Relaxed surfaces of Ta3Hg2C2 (R-3m)

Miller indices refer to the conventional cell with roughly a = 3.1 Å, c = 37.0 Å. A slab's termination, or an adsorbate's site, needn't be the most stable one. Unless it was free, the lattice is the bulk crystal's, which may come from another functional.

A (0001) slab (2 C, 2 Hg and 3 Ta atoms), relaxed in r2SCAN:
7
Lattice="3.1667 0 0 -1.5833 2.7424 0 0 0 24.5729" pbc="T T F"
Hg 0 0 7.461
Ta 1.583 0.914 9.85
C 0 1.828 10.956
Ta 0 0 12.286
C 1.583 0.914 13.617
Ta 0 1.828 14.723
Hg 0 0 17.112
